Relaxed surfaces of SSe5 (C2)

Miller indices refer to the conventional cell with roughly a = 7.5 Å, b = 4.3 Å, c = 59.1 Å, beta = 89.9°. A slab's termination, or an adsorbate's site, needn't be the most stable one. Unless it was free, the lattice is the bulk crystal's, which may come from another functional.

A (111) slab (18 S and 90 Se atoms), relaxed in r2SCAN+rVV10 with the first 45 atoms held:
108
Lattice="4.3175 0 0 2.076 59.2225 0 0 0 26.5722" pbc="T T F"
Se 3.811 9.005 10.993
Se 0.96 20.762 11.107
Se 3.798 32.521 11.222
Se 0.963 15.746 11.421
S 3.853 4.082 11.466
Se 3.801 27.504 11.537
Se 0.966 10.729 11.736
S 5.967 58.907 11.75
Se 3.804 22.487 11.851
Se 5.942 54.389 11.902
Se 0.961 5.71 12.061
Se 3.807 17.471 12.166
Se 5.95 49.369 12.205
S 0.837 1.203 12.384
Se 3.81 12.454 12.48
Se 1.636 44.353 12.52
S 2.941 56.03 12.686
Se 3.816 7.442 12.8
Se 1.639 39.336 12.834
Se 3.106 51.094 12.948
S 3.891 2.723 13.02
Se 1.642 34.319 13.149
Se 3.109 46.078 13.263
S 5.97 57.523 13.298
Se 1.645 29.303 13.463
Se 3.112 41.061 13.577
Se 5.944 52.815 13.693
Se 1.648 24.286 13.778
Se 3.115 36.045 13.892
Se 5.953 47.803 14.007
Se 1.651 19.269 14.092
Se 3.118 31.028 14.206
Se 1.639 42.786 14.321
Se 1.654 14.253 14.407
Se 3.121 26.011 14.521
Se 1.642 37.77 14.636
Se 1.658 9.237 14.721
Se 3.125 20.995 14.835
Se 1.645 32.753 14.95
Se 3.128 15.978 15.15
S 1.701 4.314 15.194
Se 1.648 27.736 15.265
Se 3.131 10.962 15.464
S 3.815 59.14 15.478
Se 1.651 22.72 15.579
Se 1.821 13.728 6.987
Se 1.562 8.686 7.244
Se 3.584 15.03 7.485
S 1.637 3.797 7.634
Se 2.992 10.429 7.94
S 3.795 58.595 7.883
Se 3.82 54.064 8.119
Se 3.026 5.436 8.241
S 2.949 0.917 8.496
Se 3.831 49.081 8.472
Se 1.6 12.146 8.823
Se 3.836 44.076 8.792
S 5.084 55.739 8.851
Se 1.586 7.15 9.054
Se 3.84 39.066 9.108
S 1.697 2.428 9.177
Se 5.255 50.826 9.184
Se 3.844 34.058 9.42
Se 5.258 45.821 9.506
S 3.806 57.244 9.46
Se 3.845 29.047 9.738
Se 5.263 40.812 9.821
Se 3.783 52.55 9.944
Se 3.855 24.028 10.049
Se 5.267 35.802 10.136
Se 3.791 47.546 10.277
Se 3.866 19.012 10.368
Se 5.266 30.793 10.454
Se 3.795 42.536 10.593
Se 3.836 14.011 10.669
Se 0.954 25.777 10.769
Se 3.799 37.526 10.908
Se 3.773 54.63 15.646
Se 3.119 5.949 15.798
Se 1.685 17.71 15.886
Se 3.786 49.607 15.929
S 2.994 1.435 16.14
Se 1.72 12.709 16.203
Se 3.798 44.599 16.247
Se 1.716 7.703 16.529
S 5.071 56.266 16.488
Se 3.803 39.59 16.563
Se 5.249 51.335 16.699
S 1.77 2.976 16.771
Se 3.805 34.583 16.879
Se 5.265 46.326 17.016
S 3.803 57.78 17.049
Se 3.809 29.585 17.196
Se 5.27 41.315 17.333
Se 3.803 53.064 17.414
Se 3.81 24.602 17.523
Se 5.273 36.308 17.648
Se 3.84 48.069 17.731
Se 3.874 19.538 17.94
Se 5.277 31.307 17.965
Se 3.847 43.06 18.048
Se 0.962 26.321 18.288
Se 3.85 38.052 18.365
Se 3.853 33.049 18.683
Se 0.94 21.378 18.767
Se 3.855 28.061 19.007
Se 3.819 23.12 19.37
Se 3.87 17.961 19.505

A (11-1) slab (18 S and 90 Se atoms), relaxed in r2SCAN+rVV10 with the first 44 atoms held:
108
Lattice="4.3175 0 0 2.0636 59.2289 0 0 0 26.2447" pbc="T T F"
S 1.701 2.989 10.95
Se 5.258 49.919 10.883
Se 1.658 7.933 11.1
Se 3.791 41.504 11.2
S 5.093 54.848 11.245
Se 1.654 12.948 11.42
S 3.002 0.018 11.499
Se 3.788 46.521 11.519
Se 3.126 4.53 11.745
Se 1.651 17.964 11.739
Se 3.779 51.533 11.839
S 3.805 56.253 12.04
Se 3.131 9.55 12.055
Se 1.648 22.981 12.059
S 1.738 1.446 12.321
Se 3.128 14.566 12.374
Se 1.645 27.997 12.378
Se 1.663 6.155 12.696
Se 3.125 19.582 12.694
Se 1.642 33.013 12.698
Se 1.658 11.167 13.01
Se 3.121 24.599 13.013
Se 1.639 38.03 13.018
Se 1.654 16.184 13.33
Se 3.118 29.615 13.333
Se 1.636 43.046 13.337
Se 1.651 21.2 13.649
Se 3.115 34.632 13.652
Se 5.95 48.062 13.656
Se 1.648 26.216 13.969
Se 3.112 39.648 13.972
Se 5.942 53.081 13.988
Se 1.645 31.233 14.288
Se 3.109 44.664 14.291
S 5.967 57.582 14.406
Se 1.642 36.249 14.608
Se 3.106 49.68 14.611
S 3.866 2.751 14.677
Se 3.823 7.694 14.828
Se 1.639 41.266 14.928
S 2.941 54.609 14.973
Se 3.819 12.709 15.148
Se 1.636 46.282 15.247
S 2.913 59.008 15.227
S 6.051 58.069 6.822
S 3.848 3.265 7.14
Se 3.85 8.165 7.376
S 3.496 55.415 7.622
S 0.83 0.313 7.674
Se 3.863 13.164 7.703
Se 0.935 4.798 7.951
Se 3.862 18.174 8.021
S 6.284 56.481 8.207
Se 0.963 9.794 8.308
Se 3.858 23.188 8.34
S 3.871 1.722 8.508
Se 0.969 14.804 8.631
Se 3.855 28.205 8.659
Se 0.966 19.817 8.949
Se 3.809 6.403 8.961
Se 3.852 33.223 8.98
Se 3.815 11.409 9.293
Se 0.962 24.832 9.267
Se 3.844 38.239 9.302
Se 3.817 16.418 9.612
Se 5.276 29.848 9.586
Se 3.844 43.262 9.614
Se 3.814 21.432 9.93
Se 5.273 34.866 9.908
Se 3.845 48.278 9.934
Se 3.811 26.447 10.248
Se 5.264 39.885 10.225
Se 3.831 53.306 10.239
Se 5.264 44.904 10.547
Se 3.808 31.464 10.568
S 3.826 57.816 10.663
Se 3.804 36.481 10.891
Se 0.966 4.297 15.485
Se 3.815 17.731 15.461
Se 5.842 51.303 15.588
Se 0.973 9.311 15.808
Se 3.812 22.748 15.78
S 6.005 56.027 15.788
S 3.948 1.222 16.068
Se 0.969 14.33 16.124
Se 3.809 27.762 16.099
Se 3.877 5.944 16.426
Se 0.966 19.348 16.441
Se 3.806 32.774 16.416
Se 3.868 10.953 16.737
Se 3.806 37.779 16.73
Se 0.964 24.364 16.76
Se 3.864 15.974 17.05
Se 3.813 42.772 17.028
Se 5.279 29.378 17.079
Se 3.856 47.752 17.254
Se 3.825 52.655 17.314
Se 3.861 20.991 17.369
Se 5.279 34.387 17.395
Se 3.859 26.006 17.689
Se 5.284 39.388 17.706
Se 3.856 31.019 18.007
Se 5.306 44.374 17.993
Se 5.385 49.365 18.181
Se 3.855 36.027 18.323
Se 3.86 41.03 18.63
Se 3.881 46.036 18.878
Se 3.915 51.068 18.951

A (11-1) slab (18 S and 90 Se atoms), relaxed in r2SCAN+rVV10 with the first 44 atoms held:
108
Lattice="4.3175 0 0 2.0636 59.2289 0 0 0 26.2447" pbc="T T F"
S 1.701 2.989 10.95
Se 5.258 49.919 10.883
Se 1.658 7.933 11.1
Se 3.791 41.504 11.2
S 5.093 54.848 11.245
Se 1.654 12.948 11.42
S 3.002 0.018 11.499
Se 3.788 46.521 11.519
Se 3.126 4.53 11.745
Se 1.651 17.964 11.739
Se 3.779 51.533 11.839
S 3.805 56.253 12.04
Se 3.131 9.55 12.055
Se 1.648 22.981 12.059
S 1.738 1.446 12.321
Se 3.128 14.566 12.374
Se 1.645 27.997 12.378
Se 1.663 6.155 12.696
Se 3.125 19.582 12.694
Se 1.642 33.013 12.698
Se 1.658 11.167 13.01
Se 3.121 24.599 13.013
Se 1.639 38.03 13.018
Se 1.654 16.184 13.33
Se 3.118 29.615 13.333
Se 1.636 43.046 13.337
Se 1.651 21.2 13.649
Se 3.115 34.632 13.652
Se 5.95 48.062 13.656
Se 1.648 26.216 13.969
Se 3.112 39.648 13.972
Se 5.942 53.081 13.988
Se 1.645 31.233 14.288
Se 3.109 44.664 14.291
S 5.967 57.582 14.406
Se 1.642 36.249 14.608
Se 3.106 49.68 14.611
S 3.866 2.751 14.677
Se 3.823 7.694 14.828
Se 1.639 41.266 14.928
S 2.941 54.609 14.973
Se 3.819 12.709 15.148
Se 1.636 46.282 15.247
S 2.913 59.008 15.227
S 6.023 58.066 6.816
S 3.833 3.263 7.129
Se 3.843 8.161 7.367
S 3.536 55.461 7.613
S 0.81 0.31 7.655
Se 3.858 13.159 7.694
Se 0.923 4.794 7.939
Se 3.858 18.17 8.013
S 1.977 56.483 8.206
Se 0.958 9.789 8.3
Se 3.855 23.184 8.331
S 3.857 1.72 8.498
Se 0.965 14.799 8.623
Se 3.852 28.201 8.651
Se 0.963 19.812 8.94
Se 3.802 6.399 8.952
Se 3.849 33.219 8.973
Se 3.811 11.405 9.285
Se 0.959 24.827 9.259
Se 3.842 38.239 9.298
Se 3.815 16.414 9.604
Se 5.274 29.844 9.579
Se 3.842 43.262 9.613
Se 3.812 21.427 9.922
Se 5.271 34.863 9.901
Se 3.843 48.279 9.935
Se 3.809 26.443 10.241
Se 5.262 39.884 10.224
Se 3.835 53.304 10.239
Se 5.262 44.904 10.545
Se 3.806 31.46 10.561
S 3.83 57.816 10.662
Se 3.803 36.478 10.885
Se 0.966 4.297 15.484
Se 3.815 17.734 15.465
Se 5.882 51.295 15.57
Se 0.973 9.311 15.808
Se 3.811 22.752 15.787
S 6.003 56.025 15.786
S 3.948 1.222 16.069
Se 0.968 14.33 16.125
Se 3.808 27.768 16.106
Se 3.878 5.944 16.426
Se 0.964 19.351 16.447
Se 3.806 32.78 16.423
Se 3.868 10.953 16.738
Se 3.806 37.788 16.738
Se 0.962 24.369 16.767
Se 3.815 42.787 17.043
Se 3.863 15.974 17.053
Se 5.277 29.383 17.086
Se 3.852 47.774 17.307
Se 3.86 20.994 17.376
Se 5.276 34.394 17.403
Se 3.802 52.732 17.457
Se 3.857 26.011 17.696
Se 5.281 39.397 17.715
Se 3.854 31.025 18.015
Se 5.304 44.389 18.013
Se 5.364 49.388 18.226
Se 3.853 36.035 18.331
Se 3.858 41.04 18.641
Se 3.883 46.044 18.917
Se 3.898 51.108 19.028
